Relaxed crystal structures

Rb3LiO2 (C2/m), relaxed in r2SCAN:
{"group": "C2/m", "cell": {"a": 6.57, "b": 23.901, "c": 6.57, "beta": 89.32}, "sites": [["Li", "4i", 0.3723, 0, 0.1277], ["Li", "4i", 0.1239, 0, 0.6239], ["O", "4i", 0.6682, 0, 0.1682], ["O", "4i", 0.1662, 0, 0.3338], ["O", "8j", 0.2515, 0.1773, 0.249], ["Rb", "4g", 0, 0.0697, 0], ["Rb", "4g", 0, 0.2351, 0], ["Rb", "4g", 0, 0.3807, 0], ["Rb", "4h", 0, 0.4303, 0.5], ["Rb", "4h", 0, 0.2652, 0.5], ["Rb", "4h", 0, 0.12, 0.5]]}

Na3LiO2 (Ibam), relaxed in r2SCAN:
{"group": "Ibam", "cell": {"a": 5.308, "b": 10.586, "c": 5.297}, "sites": [["Li", "4a", 0, 0, 0.25], ["Na", "4b", 0.5, 0, 0.25], ["Na", "8g", 0, 0.2486, 0.25], ["O", "8j", 0.2273, 0.1154, 0]]}

Na3LiO2 (P-1), relaxed in r2SCAN:
{"group": "P-1", "cell": {"a": 5.448, "b": 6.291, "c": 5.37, "alpha": 114.47, "beta": 95.64, "gamma": 104.07}, "sites": [["Na", "2i", 0.0096, 0.963, 0.7277], ["Na", "2i", 0.2735, 0.5274, 0.5692], ["Na", "2i", 0.4421, 0.9146, 0.1995], ["Li", "2i", 0.1587, 0.4198, 0.0422], ["O", "2i", 0.0919, 0.7051, 0.3142], ["O", "2i", 0.3289, 0.2265, 0.1361]]}

Na3LiO2 (P-1), relaxed in LAK:
{"group": "P-1", "cell": {"a": 5.424, "b": 6.302, "c": 5.361, "alpha": 114.78, "beta": 95.49, "gamma": 104.63}, "sites": [["Na", "2i", 0.0074, 0.9652, 0.7283], ["Na", "2i", 0.2718, 0.5257, 0.5673], ["Na", "2i", 0.4474, 0.9221, 0.204], ["Li", "2i", 0.1616, 0.4225, 0.0419], ["O", "2i", 0.096, 0.7086, 0.3182], ["O", "2i", 0.3295, 0.2278, 0.1351]]}

Na2LiAgO2 (Ibam), relaxed in r2SCAN:
{"group": "Ibam", "cell": {"a": 5.318, "b": 10.496, "c": 5.656}, "sites": [["Ag", "4c", 0, 0, 0], ["Li", "4b", 0.5, 0, 0.25], ["Na", "8g", 0, 0.2403, 0.25], ["O", "8j", 0.3036, 0.1238, 0]]}

Li9WN5 (I-4), relaxed in r2SCAN:
{"group": "I-4", "cell": {"a": 7.649, "c": 4.956}, "sites": [["W", "2c", 0, 0.5, 0.25], ["Li", "2d", 0, 0.5, 0.75], ["Li", "8g", 0.1021, 0.1632, 0.2782], ["Li", "8g", 0.1173, 0.1956, 0.8019], ["N", "2a", 0, 0, 0], ["N", "8g", 0.1814, 0.4148, 0.0303]]}

Li9MoN5 (I-4), relaxed in r2SCAN:
{"group": "I-4", "cell": {"a": 7.642, "c": 4.936}, "sites": [["Mo", "2c", 0, 0.5, 0.25], ["Li", "2d", 0, 0.5, 0.75], ["Li", "8g", 0.1018, 0.1664, 0.2745], ["Li", "8g", 0.1154, 0.1957, 0.7981], ["N", "2a", 0, 0, 0], ["N", "8g", 0.1808, 0.4138, 0.0305]]}
